Relaxed point defects in TiB2O5 (Pbcn)

Each is one defect in a periodic cell, named by the atoms that it adds and removes. Nearby atoms may have rearranged, and its site needn't be the most stable one. Unless it was free, the lattice is the bulk crystal's, which may come from another functional.

O in place of one Ti atom (B32O81Ti15, charge -1, atomic moments summing to 0.9 μB), loosely relaxed in r2SCAN:
128
Lattice="6.4074 -9.8453 0 6.4074 9.8453 0 6.4074 0 10.5615" pbc="T T T"
O 1.186 -0.584 0.181
O 8.555 -5.529 0.301
O 7.441 -0.611 0.314
O 8.543 4.326 0.328
O 8.496 -2.73 0.611
O 7.51 2.201 0.628
O 8.534 7.141 0.611
O 7.436 -7.535 0.688
B 2.169 -1.324 0.712
B 7.458 -6.12 0.768
B 8.509 -1.369 0.758
B 7.481 3.561 0.762
O 6.405 -8.263 1.311
O 6.388 -5.475 1.288
Ti 9.65 -3.981 1.325
O 3.249 -0.713 1.311
O 9.56 -0.713 1.334
Ti 6.406 0.906 1.322
O 6.399 4.203 1.314
Ti 9.562 5.865 1.31
B 5.342 -6.126 1.849
B 4.3 -1.372 1.885
B 10.639 -1.327 1.933
B 5.322 3.558 1.872
O 4.307 -2.734 2.035
O 10.679 -2.709 2.029
O 5.301 2.198 2.014
O 11.809 2.308 1.978
O 5.371 -0.618 2.327
O 4.258 4.32 2.305
O 10.653 4.305 2.324
O 11.622 -0.59 2.466
O 8.539 -4.365 2.942
O 7.457 0.579 2.957
O 8.538 5.498 2.959
O 13.873 0.573 3.247
O 7.48 7.62 3.202
O 8.537 -7.155 3.279
O 7.519 -2.237 3.262
O 8.479 2.707 3.272
B 7.488 -3.593 3.394
B 8.503 1.345 3.421
B 7.459 6.28 3.39
B 8.54 -8.52 3.508
O 6.392 -4.239 3.931
Ti 12.781 -0.873 3.856
Ti 9.629 -5.857 3.966
Ti 6.42 -0.94 3.974
O 3.273 0.709 3.988
O 9.565 0.706 4.001
Ti 9.559 3.999 3.995
O 6.405 5.62 3.972
B 5.323 -3.59 4.508
B 10.658 1.332 4.548
B 4.343 1.364 4.515
B 11.753 -3.554 4.561
O 10.707 2.701 4.618
O 10.768 -7.12 4.657
O 5.313 -2.235 4.669
O 11.753 -2.224 4.746
O 5.408 0.598 4.942
O 10.674 -4.345 4.972
O 11.696 0.574 5.023
O 10.662 5.499 4.951
O 8.556 -5.535 5.598
O 7.483 -0.608 5.585
O 8.54 4.324 5.611
O 13.833 -0.6 5.68
O 8.516 -2.732 5.872
O 7.519 2.201 5.914
O 13.921 2.194 5.904
O 8.517 7.147 5.889
B 8.534 -1.377 6.043
B 13.895 3.55 6.037
B 14.917 -1.331 6.066
B 7.476 3.548 6.057
O 12.812 -5.644 6.618
Ti 9.608 -4.005 6.6
O 9.607 -0.733 6.604
O 16.015 -0.704 6.608
Ti 6.411 0.884 6.626
Ti 12.809 0.885 6.578
O 12.809 4.202 6.575
Ti 9.61 5.877 6.594
B 11.74 3.55 7.14
B 10.708 8.512 7.144
B 11.728 -6.294 7.162
B 10.682 -1.377 7.165
O 11.704 -7.65 7.3
O 10.699 -2.732 7.334
O 11.699 2.204 7.29
O 10.702 7.143 7.311
O 5.384 -0.602 7.53
O 10.661 -5.533 7.601
O 11.734 -0.607 7.62
O 10.675 4.325 7.585
O 8.538 -4.344 8.226
O 14.959 -4.344 8.237
O 7.52 0.575 8.187
O 13.811 0.599 8.265
O 7.468 -2.218 8.465
O 13.905 -2.231 8.531
O 14.859 2.723 8.541
O 8.511 2.703 8.578
B 13.869 6.295 8.639
B 13.889 -3.588 8.679
B 8.56 1.335 8.656
B 14.877 1.362 8.69
Ti 9.585 -5.852 9.232
O 12.813 -4.234 9.245
Ti 12.798 -0.938 9.232
O 9.651 0.71 9.206
O 15.948 0.711 9.222
Ti 9.656 4.001 9.201
O 12.805 5.625 9.22
Ti 6.44 -0.871 9.352
B 17.084 1.331 9.704
B 11.725 -3.589 9.798
B 10.713 1.352 9.784
B 11.753 6.285 9.807
O 11.705 -2.233 9.948
O 10.736 2.714 9.931
O 17.083 2.695 9.937
O 18.16 0.579 9.964
O 11.738 7.624 10.002
O 10.669 -4.355 10.248
O 11.759 0.585 10.249
O 10.671 5.506 10.234

O in place of one Ti atom (B32O81Ti15, charge -3, atomic moments summing to 0.9 μB), loosely relaxed in r2SCAN:
128
Lattice="6.4074 -9.8453 0 6.4074 9.8453 0 6.4074 0 10.5615" pbc="T T T"
O 8.544 -5.608 0.175
O 8.487 4.378 0.236
B 7.449 -6.497 0.302
O 1.107 -0.654 0.318
O 7.422 -0.663 0.402
O 8.375 -2.849 0.617
O 2.19 -2.719 0.584
O 7.476 2.235 0.603
B 7.452 3.598 0.714
B 2.154 -1.347 0.767
B 8.427 -1.509 0.861
O 6.344 -6.024 0.967
B 5.032 -6.5 1.106
Ti 9.55 -4.153 1.223
Ti 6.42 0.902 1.339
O 10.55 1.177 1.322
O 6.379 4.222 1.3
Ti 9.646 5.849 1.3
O 3.229 -0.73 1.389
O 9.465 -0.94 1.515
B 4.306 -1.365 1.929
O 11.406 2.016 1.895
B 5.32 3.545 1.853
O 10.675 -2.92 1.975
O 4.353 -2.734 2.047
B 10.591 -1.559 2.009
O 5.336 2.195 2.049
O 10.619 4.202 2.01
O 4.222 4.258 2.265
O 5.376 -0.601 2.367
O 11.579 -0.824 2.557
O 8.547 -4.379 2.942
O 8.578 5.499 2.902
O 7.499 0.585 2.984
O 8.562 2.689 3.216
O 7.554 7.625 3.214
O 8.556 -7.188 3.309
O 7.551 -2.218 3.293
O 13.869 0.551 3.258
B 7.514 -3.58 3.378
B 8.552 1.344 3.45
B 7.509 6.285 3.362
B 8.54 -8.558 3.526
Ti 9.708 3.996 3.809
Ti 9.634 -5.882 3.944
O 6.408 -4.219 3.889
Ti 12.825 -0.872 3.876
O 6.446 5.615 3.921
Ti 6.451 -0.895 4.02
O 3.28 0.687 4.026
O 9.594 0.719 4.086
B 5.344 -3.56 4.443
B 4.364 1.343 4.543
B 11.827 -3.559 4.569
B 10.71 1.355 4.579
O 10.79 2.724 4.576
O 10.783 -7.131 4.653
O 5.34 -2.213 4.651
O 11.865 -2.25 4.835
O 10.672 5.526 4.832
O 10.731 -4.339 4.971
O 5.432 0.596 4.974
O 11.743 0.595 5.066
O 8.607 4.32 5.493
O 8.631 -5.516 5.611
O 7.516 -0.59 5.64
O 13.87 -0.564 5.747
O 8.587 -2.697 5.896
O 7.545 2.211 5.866
O 14.003 2.211 5.949
O 8.555 7.185 5.864
B 7.548 3.562 5.978
B 13.972 3.569 6.041
B 8.568 -1.344 6.102
B 14.949 -1.306 6.11
O 12.887 4.244 6.538
Ti 9.637 5.874 6.511
O 12.886 -5.612 6.56
Ti 9.692 -3.981 6.582
Ti 12.873 0.918 6.632
O 9.631 -0.693 6.674
O 16.035 -0.687 6.685
Ti 6.507 0.92 6.749
B 11.795 3.612 7.084
B 10.765 8.509 7.127
B 11.816 -6.247 7.154
B 10.714 -1.325 7.219
O 10.777 7.135 7.199
O 11.768 -7.585 7.334
O 11.77 2.267 7.267
O 10.749 -2.687 7.357
O 5.425 -0.588 7.51
O 10.746 4.406 7.479
O 10.755 -5.466 7.62
O 11.757 -0.543 7.679
O 8.596 5.59 8.16
O 8.582 -4.281 8.252
O 7.457 0.708 8.347
O 13.889 0.669 8.367
O 8.679 2.799 8.407
O 13.942 -2.15 8.533
O 7.528 -2.122 8.51
O 15.071 2.741 8.54
B 13.941 -3.516 8.627
B 13.904 6.408 8.678
B 14.936 1.413 8.893
Ti 9.725 4.027 9.121
Ti 9.606 -5.713 9.204
O 12.853 -4.175 9.162
B 8.297 1.619 9.191
O 12.835 5.715 9.234
Ti 12.834 -0.875 9.281
Ti 6.39 -0.733 9.424
O 9.498 0.852 9.552
B 11.779 -3.547 9.747
O 15.83 0.867 9.727
B 11.743 6.364 9.782
O 11.748 -2.203 9.949
B 10.659 1.415 9.901
O 10.848 2.78 9.921
O 11.66 7.695 9.946
O 18.118 0.63 9.968
O 10.716 -4.309 10.186
O 10.677 5.552 10.192
O 13.936 -7.727 10.332
O 11.745 0.599 10.299
B 17.018 1.383 10.304
O 17.164 2.908 10.352

O in place of one Ti atom (B32O81Ti15, charge +1, atomic moments summing to 0.8 μB), loosely relaxed in r2SCAN:
128
Lattice="6.4074 -9.8453 0 6.4074 9.8453 0 6.4074 0 10.5615" pbc="T T T"
O 1.196 -0.581 0.131
O 8.558 -5.522 0.298
O 7.444 -0.605 0.321
O 8.555 4.335 0.333
O 7.389 -7.513 0.635
O 8.503 -2.718 0.625
O 7.509 2.216 0.621
B 2.174 -1.318 0.697
O 8.489 7.15 0.663
B 7.454 -6.082 0.764
B 8.51 -1.355 0.77
B 7.485 3.573 0.765
O 6.407 -8.209 1.319
O 6.409 -5.44 1.323
Ti 9.645 -3.972 1.324
O 3.244 -0.7 1.294
O 9.569 -0.699 1.345
Ti 6.407 0.924 1.319
O 6.408 4.222 1.32
Ti 9.578 5.873 1.315
B 5.361 -6.081 1.878
B 4.303 -1.355 1.87
B 10.64 -1.317 1.941
B 5.33 3.574 1.875
O 4.308 -2.717 2.018
O 10.735 -2.694 1.973
O 5.305 2.216 2.017
O 11.832 2.333 2.002
O 5.37 -0.605 2.317
O 4.261 4.337 2.309
O 10.665 4.324 2.343
O 11.617 -0.58 2.508
O 8.551 -4.352 2.938
O 7.459 0.589 2.953
O 8.558 5.516 2.971
O 8.528 -7.167 3.225
O 13.924 0.545 3.154
O 7.536 -2.229 3.264
O 8.503 2.71 3.273
O 7.322 7.531 3.344
B 8.586 -8.523 3.446
B 7.492 -3.585 3.393
B 8.506 1.347 3.418
B 7.44 6.166 3.425
Ti 9.605 -5.865 3.941
O 6.404 -4.232 3.935
Ti 12.811 -0.697 3.874
O 3.295 0.704 3.939
Ti 6.422 -0.942 3.951
O 9.564 0.697 4.004
Ti 9.58 3.989 4.016
O 6.415 5.43 3.965
B 11.793 -3.716 4.534
B 5.332 -3.584 4.513
B 10.65 1.324 4.547
B 4.346 1.371 4.494
O 10.742 -7.116 4.647
O 10.728 2.686 4.628
O 11.912 -2.359 4.662
O 5.319 -2.226 4.656
O 5.407 0.61 4.932
O 10.66 -4.347 4.964
O 11.704 0.547 4.998
O 10.674 5.502 4.961
O 8.551 -5.527 5.583
O 7.486 -0.595 5.576
O 8.549 4.329 5.613
O 13.841 -0.584 5.658
O 8.49 -2.725 5.94
O 7.523 2.212 5.915
O 13.91 2.199 5.895
O 8.517 7.156 5.894
B 8.532 -1.359 6.037
B 13.891 3.558 6.029
B 14.925 -1.324 6.059
B 7.481 3.562 6.06
O 12.814 -5.633 6.618
Ti 9.61 -4.02 6.602
O 9.611 -0.72 6.599
O 16.019 -0.686 6.599
Ti 6.4 0.901 6.578
Ti 12.822 0.901 6.622
O 12.816 4.212 6.583
Ti 9.612 5.891 6.6
B 11.741 3.562 7.14
B 10.706 8.522 7.141
B 11.738 -6.287 7.173
B 10.689 -1.359 7.162
O 11.719 -7.647 7.305
O 10.731 -2.724 7.262
O 11.698 2.211 7.283
O 10.705 7.156 7.307
O 5.382 -0.584 7.542
O 10.673 -5.526 7.621
O 11.736 -0.596 7.623
O 10.673 4.329 7.588
O 8.56 -4.348 8.238
O 14.955 -4.344 8.239
O 7.517 0.547 8.203
O 13.813 0.611 8.268
O 7.308 -2.36 8.539
O 13.903 -2.226 8.545
O 8.494 2.686 8.571
O 14.888 2.729 8.552
B 13.891 -3.585 8.688
B 8.572 1.324 8.654
B 14.874 1.371 8.706
B 13.834 6.129 8.667
Ti 12.798 -0.943 9.248
O 9.657 0.696 9.196
Ti 9.642 3.989 9.186
O 12.805 5.429 9.236
Ti 9.616 -5.865 9.261
O 12.82 -4.233 9.267
Ti 6.41 -0.697 9.326
O 15.926 0.703 9.26
B 11.731 -3.586 9.809
B 10.716 1.346 9.782
B 17.042 1.321 9.753
B 11.781 6.166 9.775
O 11.686 -2.23 9.938
O 10.719 2.709 9.925
O 11.9 7.531 9.856
O 18.11 0.543 10.047
O 17.101 2.677 9.974
O 11.762 0.587 10.248
O 10.663 5.516 10.23
O 10.672 -4.353 10.264

O in place of one B atom (B31O81Ti16, charge +1), loosely relaxed in r2SCAN:
128
Lattice="6.4074 -9.8453 0 6.4074 9.8453 0 6.4074 0 10.5615" pbc="T T T"
O 8.541 -5.485 0.306
O 1.071 -0.555 0.293
O 7.507 -0.573 0.311
O 8.537 4.349 0.324
O 7.428 -7.579 0.486
O 8.539 -2.692 0.63
O 7.508 2.226 0.622
O 8.505 7.162 0.61
B 7.448 -6.221 0.696
B 2.14 -1.321 0.736
B 8.574 -1.326 0.753
B 7.477 3.583 0.771
Ti 12.783 0.969 1.189
O 6.396 -5.59 1.311
Ti 9.621 -3.988 1.312
O 3.228 -0.688 1.281
O 9.665 -0.691 1.298
Ti 6.425 0.919 1.317
O 6.396 4.217 1.341
Ti 9.599 5.869 1.322
B 5.328 -6.247 1.878
B 4.289 -1.34 1.864
B 10.73 -1.341 1.879
B 5.337 3.549 1.902
O 4.285 -2.698 2.032
O 11.751 2.232 2.018
O 10.713 -2.703 2.055
O 5.329 2.196 2.052
O 5.375 -0.607 2.305
O 11.806 -0.578 2.319
O 10.663 4.337 2.321
O 4.254 4.295 2.361
O 7.505 0.557 2.936
O 13.885 0.611 2.931
O 8.546 -4.416 2.971
O 8.547 5.514 2.957
O 8.381 -7.187 3.094
O 7.541 -2.275 3.256
O 8.515 2.696 3.268
O 7.481 7.629 3.282
B 7.482 -3.631 3.41
B 8.552 1.334 3.39
B 7.489 6.267 3.405
O 8.235 -8.357 3.694
Ti 6.449 -0.965 3.931
O 3.35 0.493 3.882
O 9.636 0.699 3.95
Ti 9.676 -5.757 4.014
O 6.399 -4.256 3.969
Ti 12.774 -0.967 4.012
Ti 9.607 3.998 3.966
O 6.414 5.608 3.968
B 5.329 -3.588 4.525
B 11.758 -3.605 4.537
B 4.291 1.272 4.466
B 10.702 1.352 4.514
O 10.543 -7.217 4.617
O 11.701 -2.254 4.719
O 5.336 -2.227 4.656
O 10.722 2.711 4.653
O 5.407 0.604 4.914
O 10.685 -4.38 4.968
O 11.771 0.593 4.961
O 10.664 5.515 4.971
O 8.544 -5.501 5.593
O 7.489 -0.594 5.58
O 13.88 -0.567 5.585
O 8.546 4.345 5.601
O 8.541 -2.71 5.892
O 7.516 2.223 5.906
O 8.508 7.157 5.899
B 8.553 -1.345 6.028
B 14.95 -1.329 6.03
O 13.915 2.244 5.975
B 7.487 3.582 6.048
B 13.888 3.599 6.08
O 12.806 -5.624 6.599
O 9.625 -0.701 6.595
O 16.03 -0.683 6.581
Ti 6.429 0.929 6.591
Ti 12.801 0.948 6.629
O 12.815 4.253 6.628
Ti 9.604 5.864 6.603
Ti 9.597 -3.982 6.657
B 11.736 -6.273 7.169
B 10.689 -1.341 7.179
B 11.734 3.601 7.175
B 10.691 8.511 7.151
O 11.712 -7.635 7.283
O 10.699 -2.704 7.344
O 11.695 2.239 7.305
O 10.702 7.155 7.306
O 10.667 -5.514 7.612
O 5.358 -0.58 7.587
O 11.758 -0.589 7.612
O 10.675 4.362 7.621
O 8.542 -4.348 8.243
O 14.954 -4.339 8.237
O 7.485 0.583 8.224
O 13.859 0.595 8.243
O 7.508 -2.235 8.516
O 13.913 -2.221 8.547
O 8.539 2.701 8.51
O 14.906 2.716 8.557
B 13.89 -3.582 8.684
B 8.556 1.342 8.664
B 14.925 1.355 8.675
B 13.881 6.256 8.687
O 12.813 -4.227 9.245
Ti 6.419 -0.947 9.208
O 9.625 0.697 9.235
O 16.01 0.701 9.206
Ti 9.614 3.99 9.239
Ti 9.605 -5.853 9.268
Ti 12.825 -0.932 9.26
O 12.816 5.616 9.26
B 11.741 -3.578 9.812
B 10.693 1.343 9.814
B 17.075 1.347 9.765
B 11.746 6.271 9.821
O 10.706 -7.148 9.946
O 11.73 -2.219 9.968
O 10.7 2.704 9.966
O 11.733 7.631 9.954
O 10.666 -4.332 10.247
O 18.144 0.578 10.199
O 11.764 0.587 10.252
O 10.681 5.514 10.269

O in place of one B atom (B31O81Ti16, charge -1), relaxed in r2SCAN:
128
Lattice="6.4074 -9.8453 0 6.4074 9.8453 0 6.4074 0 10.5615" pbc="T T T"
O 1.061 -0.618 0.267
O 7.486 -0.553 0.326
O 8.564 4.338 0.307
O 8.639 -5.492 0.465
O 8.551 -2.662 0.624
O 7.497 2.236 0.6
O 8.495 7.11 0.63
B 2.123 -1.373 0.722
O 7.6 -7.664 0.768
B 8.56 -1.305 0.775
B 7.49 3.593 0.752
O 3.211 -0.717 1.241
B 7.724 -6.31 1.315
Ti 9.663 -3.945 1.342
O 9.636 -0.657 1.343
Ti 12.862 0.946 1.292
Ti 6.386 0.96 1.319
O 6.432 4.253 1.323
Ti 9.619 5.837 1.339
O 6.45 -5.627 1.415
B 4.273 -1.339 1.844
B 5.371 -6.272 1.895
O 10.827 -2.654 1.94
B 10.735 -1.3 1.877
B 5.351 3.629 1.907
O 4.294 -2.696 2.026
O 11.716 2.206 2.014
O 5.324 2.264 2.03
O 5.327 -0.562 2.288
O 10.677 4.332 2.325
O 11.774 -0.544 2.38
O 4.318 4.403 2.368
O 8.283 -6.466 2.679
O 13.904 0.373 2.939
O 8.691 -4.068 3.049
O 7.438 0.632 2.968
O 8.56 5.477 2.975
O 7.458 -2.105 3.215
O 8.64 -8.736 3.272
O 8.533 2.716 3.257
O 7.487 7.563 3.3
B 7.536 -3.449 3.434
B 8.525 1.36 3.409
B 7.48 6.209 3.43
Ti 9.44 -5.87 3.842
O 6.482 -4.147 3.99
Ti 12.786 -1.001 4.011
Ti 6.356 -0.873 3.95
O 3.209 0.248 3.965
O 9.585 0.693 3.978
Ti 9.655 3.993 3.961
O 6.416 5.542 3.991
O 10.332 -7.35 4.527
B 11.727 -3.672 4.535
B 5.363 -3.555 4.531
B 4.123 1.17 4.504
B 10.681 1.318 4.529
O 11.682 -2.309 4.668
O 5.29 -2.195 4.66
O 10.728 2.678 4.661
O 10.673 -4.436 4.98
O 11.725 0.542 4.992
O 5.277 0.572 4.98
O 10.721 5.502 4.975
O 8.487 -5.506 5.574
O 7.452 -0.572 5.588
O 13.837 -0.644 5.648
O 8.581 4.318 5.613
O 8.521 -2.691 5.839
O 7.489 2.22 5.877
O 13.857 2.223 5.886
O 8.51 7.094 5.942
B 8.524 -1.334 6.02
B 7.499 3.578 6.042
B 13.843 3.584 6.041
B 14.913 -1.395 6.084
O 12.837 -5.613 6.611
Ti 9.596 -4.013 6.552
O 9.592 -0.698 6.608
O 15.987 -0.732 6.637
Ti 6.384 0.932 6.587
Ti 12.801 0.925 6.608
O 12.778 4.216 6.638
Ti 9.641 5.807 6.633
B 11.744 -6.246 7.154
B 10.663 -1.353 7.176
B 11.705 3.567 7.212
B 10.683 8.485 7.16
O 11.695 -7.607 7.259
O 10.676 -2.713 7.299
O 11.696 2.202 7.336
O 10.736 7.126 7.295
O 10.682 -5.487 7.6
O 5.335 -0.581 7.581
O 11.73 -0.6 7.632
O 10.644 4.32 7.657
O 8.544 -4.344 8.209
O 7.457 0.606 8.209
O 13.875 0.594 8.245
O 14.967 -4.32 8.278
O 7.514 -2.216 8.507
O 14.928 2.71 8.524
O 13.912 -2.202 8.552
O 8.457 2.729 8.598
B 13.895 -3.561 8.701
B 8.513 1.371 8.682
B 14.946 1.352 8.68
B 13.897 6.271 8.657
Ti 9.62 -5.839 9.227
O 12.817 -4.209 9.249
Ti 6.412 -0.918 9.214
O 9.6 0.717 9.212
O 16.024 0.707 9.241
O 12.825 5.631 9.232
Ti 12.814 -0.909 9.26
Ti 9.534 4.014 9.365
B 11.745 -3.572 9.819
B 10.667 1.359 9.799
B 17.111 1.354 9.787
B 11.742 6.279 9.776
O 10.715 -7.13 9.918
O 11.711 7.641 9.886
O 11.73 -2.211 9.972
O 10.679 2.708 9.976
O 11.738 0.599 10.244
O 18.185 0.604 10.211
O 10.688 5.529 10.24
O 10.673 -4.326 10.251

O in place of one B atom (B31O81Ti16, charge -3), loosely relaxed in r2SCAN:
128
Lattice="6.4074 -9.8453 0 6.4074 9.8453 0 6.4074 0 10.5615" pbc="T T T"
O 7.492 -0.576 0.218
O 1.032 -0.65 0.348
O 8.535 4.336 0.287
O 8.579 -5.54 0.453
O 8.452 -2.728 0.595
O 7.546 2.216 0.606
O 8.48 7.087 0.632
O 7.504 -7.69 0.68
B 8.497 -1.373 0.727
B 7.479 3.567 0.737
B 2.115 -1.396 0.754
B 7.578 -6.363 1.148
O 3.239 -0.756 1.201
O 6.328 -5.66 1.289
O 9.553 -0.735 1.316
Ti 6.426 0.903 1.289
O 6.396 4.212 1.291
Ti 9.597 5.808 1.329
Ti 9.544 -3.997 1.391
Ti 12.863 0.88 1.445
B 4.328 -1.392 1.737
B 5.29 -6.315 1.871
O 10.725 -2.728 1.948
B 10.638 -1.374 1.874
B 5.313 3.566 1.854
O 4.285 -2.742 2
O 5.478 -0.706 2.026
O 5.325 2.205 1.971
O 11.658 2.187 2.062
O 11.651 -0.609 2.344
O 4.258 4.324 2.322
O 10.613 4.303 2.328
O 7.938 -6.495 2.707
O 7.412 0.629 2.938
O 8.914 -7.517 3.025
O 8.582 -4.073 3.03
O 13.73 0.414 2.956
O 8.53 5.474 2.963
O 7.375 -2.024 3.318
O 7.52 7.589 3.252
B 8.468 1.365 3.428
O 8.434 2.729 3.353
B 7.455 6.245 3.402
B 7.467 -3.351 3.468
Ti 9.492 -5.997 3.865
Ti 12.851 -0.89 3.897
O 4.132 0.2 3.871
O 6.379 5.598 3.944
O 6.422 -4.096 4.016
Ti 6.065 -0.731 3.978
O 9.55 0.711 3.966
Ti 9.603 4.012 3.981
B 11.699 -3.582 4.503
B 4.554 1.298 4.494
B 10.645 1.337 4.516
B 5.321 -3.515 4.571
O 11.668 -2.246 4.63
O 10.603 -7.246 4.688
O 5.201 -2.165 4.749
O 10.676 2.697 4.676
O 10.66 -4.396 4.961
O 11.695 0.566 4.968
O 10.689 5.512 4.996
O 5.804 0.957 5.067
O 8.492 -5.552 5.564
O 13.871 -0.604 5.63
O 8.56 4.397 5.621
O 7.415 -0.631 5.674
O 8.49 -2.756 5.868
O 13.835 2.207 5.852
O 8.547 7.146 5.928
B 8.483 -1.397 6.033
B 13.834 3.56 6.026
B 14.953 -1.336 6.055
B 7.571 3.586 6.147
O 7.78 2.25 6.21
Ti 9.603 -4.06 6.524
Ti 12.787 0.901 6.55
O 12.826 -5.649 6.585
O 9.58 -0.76 6.591
O 16.038 -0.689 6.613
O 12.772 4.199 6.626
Ti 9.635 5.848 6.635
Ti 6.594 0.935 6.733
B 10.666 -1.404 7.126
B 11.767 -6.308 7.176
B 11.695 3.548 7.195
B 10.709 8.517 7.18
O 10.689 -2.759 7.278
O 11.69 2.186 7.321
O 11.805 -7.644 7.397
O 10.712 7.155 7.352
O 10.676 -5.555 7.587
O 5.369 -0.576 7.623
O 11.724 -0.626 7.575
O 10.633 4.307 7.637
O 8.523 -4.374 8.215
O 13.868 0.564 8.193
O 14.948 -4.347 8.267
O 7.511 0.552 8.41
O 13.892 -2.232 8.507
O 14.908 2.68 8.498
O 7.485 -2.248 8.554
B 14.934 1.321 8.644
B 13.873 -3.584 8.679
O 8.463 2.71 8.739
B 13.877 6.239 8.676
B 8.535 1.356 8.852
Ti 9.61 -5.877 9.213
O 12.79 -4.228 9.221
Ti 12.797 -0.928 9.204
O 16.005 0.675 9.208
O 12.793 5.595 9.244
Ti 6.38 -0.942 9.3
O 9.66 0.726 9.299
Ti 9.557 4.019 9.37
B 11.714 -3.586 9.785
B 17.089 1.3 9.799
B 10.746 1.396 9.796
B 11.717 6.239 9.814
O 11.702 -2.224 9.928
O 17.068 2.667 9.946
O 10.763 2.745 9.956
O 11.695 7.597 9.954
O 10.647 -4.343 10.218
O 18.133 0.54 10.241
O 11.824 0.627 10.168
O 10.648 5.501 10.256

O in place of one B atom (B31O81Ti16, charge +2, atomic moments summing to 0.9 μB), loosely relaxed in r2SCAN:
128
Lattice="6.4074 -9.8453 0 6.4074 9.8453 0 6.4074 0 10.5615" pbc="T T T"
O 8.545 -5.494 0.303
O 1.051 -0.553 0.322
O 7.502 -0.581 0.322
O 8.531 4.354 0.319
O 7.41 -7.58 0.47
O 8.543 -2.694 0.627
O 7.505 2.229 0.619
O 8.507 7.171 0.608
B 7.441 -6.218 0.678
B 2.116 -1.319 0.771
B 8.576 -1.328 0.758
B 7.472 3.588 0.769
Ti 12.724 0.968 1.131
O 6.394 -5.582 1.296
Ti 9.626 -3.986 1.307
O 9.666 -0.691 1.302
Ti 6.433 0.927 1.315
O 6.392 4.221 1.343
Ti 9.601 5.868 1.301
O 3.181 -0.68 1.366
B 5.326 -6.232 1.867
B 4.27 -1.336 1.903
B 10.729 -1.34 1.884
B 5.343 3.541 1.905
O 4.297 -2.695 2.024
O 11.734 2.242 2.009
O 10.718 -2.702 2.056
O 5.332 2.193 2.069
O 11.805 -0.571 2.327
O 10.663 4.347 2.313
O 5.352 -0.593 2.35
O 4.252 4.279 2.369
O 7.505 0.556 2.935
O 13.808 0.739 2.942
O 8.559 5.53 2.948
O 8.247 -7.059 3.039
O 8.565 -4.414 2.987
O 7.542 -2.281 3.245
O 8.512 2.7 3.267
O 7.473 7.642 3.275
B 7.49 -3.636 3.414
B 8.549 1.338 3.391
B 7.499 6.277 3.397
O 8.168 -8.232 3.597
O 3.475 0.372 3.918
Ti 9.702 -5.717 4.037
O 6.408 -4.264 3.969
Ti 6.476 -0.964 3.958
Ti 12.753 -0.974 4.029
O 9.629 0.698 3.952
Ti 9.606 4.001 3.964
O 6.431 5.609 3.966
B 5.339 -3.592 4.527
B 11.783 -3.617 4.55
B 4.367 1.26 4.497
B 10.691 1.358 4.51
O 10.489 -7.261 4.615
O 10.725 2.715 4.649
O 11.706 -2.266 4.74
O 5.354 -2.23 4.665
O 5.483 0.629 4.942
O 10.715 -4.395 4.988
O 11.759 0.592 4.956
O 10.67 5.514 4.966
O 8.543 -5.516 5.573
O 7.509 -0.602 5.59
O 13.89 -0.559 5.563
O 8.552 4.359 5.595
O 8.565 -2.719 5.882
O 7.542 2.235 5.927
O 13.897 2.228 5.911
O 8.505 7.16 5.897
B 8.572 -1.355 6.034
B 14.954 -1.327 6.02
B 13.88 3.587 6.046
B 7.498 3.596 6.052
O 12.811 -5.616 6.596
O 9.634 -0.705 6.609
O 16.037 -0.678 6.566
Ti 6.472 0.932 6.628
Ti 12.781 0.918 6.627
O 12.82 4.244 6.609
Ti 9.606 5.869 6.604
Ti 9.602 -3.992 6.676
B 10.696 8.515 7.144
B 11.748 -6.27 7.176
B 10.693 -1.347 7.194
B 11.738 3.601 7.164
O 11.736 -7.632 7.3
O 11.711 2.237 7.298
O 10.699 7.16 7.31
O 10.696 -2.71 7.362
O 10.67 -5.522 7.614
O 5.366 -0.585 7.589
O 11.765 -0.593 7.613
O 10.679 4.358 7.611
O 8.531 -4.362 8.234
O 14.959 -4.345 8.238
O 13.845 0.592 8.225
O 7.497 0.571 8.25
O 7.5 -2.25 8.507
O 8.55 2.688 8.519
O 14.895 2.716 8.527
O 13.918 -2.226 8.557
B 13.894 -3.589 8.685
B 8.568 1.331 8.689
B 14.908 1.355 8.65
B 13.87 6.241 8.678
O 12.814 -4.233 9.243
Ti 6.421 -0.959 9.204
O 15.986 0.692 9.182
Ti 9.627 3.979 9.232
Ti 9.589 -5.855 9.255
Ti 12.825 -0.935 9.263
O 9.63 0.685 9.267
O 12.808 5.601 9.253
B 17.043 1.342 9.738
B 11.74 -3.584 9.804
B 10.701 1.338 9.83
B 11.744 6.259 9.819
O 17.087 2.687 9.942
O 11.73 -2.226 9.966
O 10.716 2.7 9.967
O 11.735 7.62 9.953
O 10.662 -4.338 10.235
O 18.112 0.57 10.168
O 11.767 0.578 10.269
O 10.678 5.507 10.272
